Relaxed structures: P-3m1 HfS2(0001) on P63/m Ca5P3O12F(0001)

7 cells of HfS2(0001) on 1 of Ca5P3O12F(0001), with [41-50] along [11-20]; the film is strained by −3.0% and −3.0% in the plane and +3.0% along its normal. The learned potential PET-MAD placed the film on the substrate, for up to three pairs of terminations. DFT then relaxed up to 6 Å on each side of the interface, with the rest of the substrate held and the rest of the film rigid, and the same atoms of each slab alone.

The interface (30 Ca, 6 F, 28 Hf, 72 O, 18 P and 56 S atoms), relaxed in r2SCAN+rVV10:
210
Lattice="9.3198 0 0 -4.6599 8.0712 0 0 0 57.6" pbc="T T F"
Ca -0.002 5.385 7.155
O 0.599 2.979 7.3
O -2.385 6.06 7.3
O 1.78 7.106 7.306
F 9.316 0.003 8.415
O 2.843 2.431 8.447
O 5.794 1.25 8.455
P 1.505 3.161 8.54
O 5.342 4.39 8.451
P -2.68 5.188 8.543
P 1.169 7.797 8.546
Ca 2.273 0.076 8.644
Ca 8.113 1.938 8.645
Ca 3.584 6.063 8.646
O -1.429 4.275 8.712
O 1.674 4.7 8.705
O -0.251 7.175 8.707
O 0.726 2.654 9.778
O -2.732 6.121 9.778
O 1.994 7.368 9.784
Ca 4.656 2.688 10.027
Ca 0.002 5.382 10.368
O 2.745 0.689 10.771
O 7.361 2.03 10.774
O 3.88 5.354 10.773
O 4.924 0.996 11.944
O 3.061 3.311 11.944
O 5.997 3.764 11.94
P 3.574 0.254 11.989
Ca 1.086 2.004 11.993
P 7.316 2.968 11.988
O -0.786 3.91 12.005
P 3.091 4.85 11.989
O 1.667 5.435 12.007
Ca -3.469 6.124 11.995
O -0.881 6.799 12.003
Ca 2.382 8.01 11.996
F -4.657 8.069 12.017
O 2.783 0.693 13.232
O 7.328 2.063 13.232
O 3.869 5.314 13.232
Ca 4.66 2.69 13.714
Ca 0 5.381 13.704
O 0.791 2.757 14.187
O -2.668 6.008 14.187
O 1.877 7.378 14.187
F 0 0 15.424
Ca 2.283 0.06 15.424
O 5.542 1.277 15.424
Ca 8.126 1.947 15.424
O 2.995 2.633 15.424
P 1.577 3.216 15.424
O 5.443 4.161 15.424
O -1.344 4.298 15.424
O 1.61 4.758 15.424
P -2.663 5.098 15.424
Ca 3.571 6.064 15.424
O -0.266 7.086 15.424
P 1.086 7.828 15.424
O 0.791 2.757 16.661
O -2.668 6.008 16.661
O 1.877 7.378 16.661
Ca 4.66 2.69 17.134
Ca 0 5.381 17.144
O 2.783 0.693 17.616
O 7.328 2.063 17.616
O 3.869 5.314 17.616
F 0 0 18.854
P 3.574 0.243 18.854
O 4.926 0.985 18.854
Ca 1.089 2.007 18.854
P 7.323 2.974 18.854
O 3.05 3.313 18.854
O 6.004 3.774 18.854
O -0.783 3.91 18.854
P 3.083 4.855 18.854
O 1.665 5.438 18.854
Ca -3.466 6.124 18.854
O -0.882 6.794 18.854
Ca 2.377 8.011 18.854
O 2.783 0.693 20.091
O 7.328 2.063 20.091
O 3.869 5.314 20.091
Ca 4.66 2.69 20.573
Ca 0 5.381 20.564
O 0.791 2.757 21.046
O -2.668 6.008 21.046
O 1.877 7.378 21.046
F 9.319 0 22.277
Ca 2.281 0.054 22.274
O 5.537 1.272 22.276
Ca 8.134 1.951 22.273
O 2.994 2.643 22.275
P 1.569 3.223 22.289
O 5.451 4.16 22.278
O -1.332 4.307 22.33
O 1.596 4.764 22.33
P -2.652 5.102 22.29
Ca 3.564 6.069 22.274
O -0.265 7.073 22.327
P 1.083 7.818 22.288
O 0.777 2.725 23.508
O -2.684 6.037 23.509
O 1.906 7.377 23.509
Ca 4.66 2.688 23.92
Ca 0.002 5.386 24.237
O 2.672 0.7 24.479
O 7.387 1.961 24.479
O 3.929 5.425 24.483
O 4.903 0.901 25.578
Ca 1.085 2.016 25.634
O 2.993 3.383 25.573
O 6.093 3.794 25.573
Ca -3.455 6.13 25.634
Ca 2.381 8.003 25.633
P 3.487 0.274 25.725
P 7.346 2.884 25.721
P 3.154 4.923 25.725
O -0.676 3.683 25.827
O 1.813 5.647 25.835
O -1.134 6.822 25.832
F 0.005 0.004 25.888
O 2.85 0.966 26.948
O 7.068 1.989 26.947
O 4.072 5.126 26.95
Ca 4.664 2.695 27.154
S 0.006 5.391 29.447
S 5.323 0.795 29.483
S -0.651 1.929 29.471
S 2.687 3.083 29.483
S 5.987 4.222 29.483
S 3.333 6.552 29.471
S -2.664 7.691 29.471
Hf -1.302 3.844 30.939
Hf 1.999 5.03 30.939
Hf -0.679 7.295 30.94
Hf 7.34 0.396 30.952
Hf 1.334 1.536 30.953
Hf 4.666 2.7 31.041
Hf 5.324 6.167 30.952
S 0.005 0.009 32.447
S 0.686 3.473 32.43
S -1.995 5.758 32.43
S 1.326 6.937 32.43
S 3.326 1.143 32.456
S 6.684 2.317 32.456
S 3.987 4.638 32.456
S 5.332 0.778 35.43
S -0.66 1.931 35.43
S 2.669 3.084 35.43
S 5.997 4.237 35.43
S 0.006 5.39 35.43
S 3.334 6.543 35.43
S -2.657 7.696 35.43
Hf 7.33 0.395 36.918
Hf 1.339 1.548 36.918
Hf 4.667 2.701 36.918
Hf -1.324 3.854 36.918
Hf 2.004 5.007 36.918
Hf 5.333 6.16 36.918
Hf -0.658 7.314 36.918
S 0.006 0.01 38.407
S 3.334 1.163 38.407
S 6.662 2.316 38.407
S 0.671 3.469 38.407
S 4 4.622 38.407
S -1.992 5.775 38.407
S 1.337 6.928 38.407
S 5.332 0.778 41.494
S -0.66 1.931 41.494
S 2.669 3.084 41.494
S 5.997 4.237 41.494
S 0.006 5.39 41.494
S 3.334 6.543 41.494
S -2.657 7.696 41.494
Hf 7.33 0.395 42.982
Hf 1.339 1.548 42.982
Hf 4.667 2.701 42.982
Hf -1.324 3.854 42.982
Hf 2.004 5.007 42.982
Hf 5.333 6.16 42.982
Hf -0.658 7.314 42.982
S 0.006 0.01 44.47
S 3.334 1.163 44.47
S 6.662 2.316 44.47
S 0.671 3.469 44.47
S 4 4.622 44.47
S -1.992 5.775 44.47
S 1.337 6.928 44.47
S 5.338 0.777 47.477
S -0.653 1.93 47.477
S 2.675 3.083 47.477
S 6.003 4.236 47.477
S 0.012 5.389 47.477
S 3.341 6.542 47.477
S -2.651 7.695 47.477
Hf 7.341 0.39 48.96
Hf 1.35 1.543 48.96
Hf 4.678 2.696 48.96
Hf -1.313 3.849 48.96
Hf 2.016 5.002 48.96
Hf 5.344 6.155 48.96
Hf -0.647 7.308 48.96
S 0.014 0.008 50.447
S 3.342 1.161 50.447
S 6.671 2.314 50.447
S 0.679 3.467 50.447
S 4.008 4.62 50.447
S -1.983 5.773 50.447
S 1.345 6.926 50.447

The strained slab of P-3m1 HfS2(0001) alone (28 Hf and 56 S atoms), relaxed in r2SCAN+rVV10:
84
Lattice="9.3198 0 0 -4.6599 8.0712 0 0 0 34.56" pbc="T T F"
S 5.33 0.783 6.779
S -0.662 1.935 6.777
S 2.668 3.087 6.779
S 5.995 4.238 6.777
S 0.005 5.393 6.779
S 3.332 6.544 6.778
S -2.657 7.699 6.777
Hf 7.33 0.394 8.264
Hf 1.339 1.546 8.264
Hf 4.668 2.699 8.268
Hf -1.325 3.854 8.265
Hf 2.005 5.004 8.269
Hf 5.333 6.159 8.262
Hf -0.657 7.312 8.267
S 0.005 0.013 9.746
S 3.332 1.167 9.749
S 6.662 2.319 9.749
S 0.669 3.471 9.749
S 4 4.626 9.75
S -1.994 5.779 9.748
S 1.336 6.933 9.75
S 5.33 0.788 12.766
S -0.661 1.942 12.766
S 2.667 3.095 12.766
S 5.996 4.248 12.766
S 0.004 5.401 12.766
S 3.333 6.554 12.766
S -2.658 7.707 12.766
Hf 7.328 0.406 14.254
Hf 1.337 1.559 14.254
Hf 4.666 2.712 14.254
Hf -1.326 3.865 14.254
Hf 2.003 5.018 14.254
Hf 5.331 6.171 14.254
Hf -0.66 7.324 14.254
S 0.004 0.021 15.743
S 3.332 1.174 15.743
S 6.661 2.327 15.743
S 0.67 3.48 15.743
S 3.998 4.633 15.743
S -1.993 5.786 15.743
S 1.335 6.939 15.743
S 5.33 0.788 18.83
S -0.661 1.942 18.83
S 2.667 3.095 18.83
S 5.996 4.248 18.83
S 0.004 5.401 18.83
S 3.333 6.554 18.83
S -2.658 7.707 18.83
Hf 7.328 0.406 20.318
Hf 1.337 1.559 20.318
Hf 4.666 2.712 20.318
Hf -1.326 3.865 20.318
Hf 2.003 5.018 20.318
Hf 5.331 6.171 20.318
Hf -0.66 7.324 20.318
S 0.004 0.021 21.806
S 3.332 1.174 21.806
S 6.661 2.327 21.806
S 0.67 3.48 21.806
S 3.998 4.633 21.806
S -1.993 5.786 21.806
S 1.335 6.939 21.806
S 5.336 0.788 24.814
S -0.655 1.941 24.814
S 2.673 3.094 24.814
S 6.002 4.247 24.814
S 0.011 5.4 24.814
S 3.339 6.553 24.814
S -2.652 7.706 24.814
Hf 7.34 0.401 26.296
Hf 1.348 1.554 26.296
Hf 4.677 2.707 26.296
Hf -1.314 3.86 26.296
Hf 2.014 5.013 26.296
Hf 5.343 6.166 26.296
Hf -0.649 7.319 26.296
S 0.012 0.018 27.783
S 3.341 1.171 27.783
S 6.669 2.324 27.783
S 0.678 3.477 27.783
S 4.006 4.63 27.783
S -1.985 5.784 27.783
S 1.344 6.936 27.783
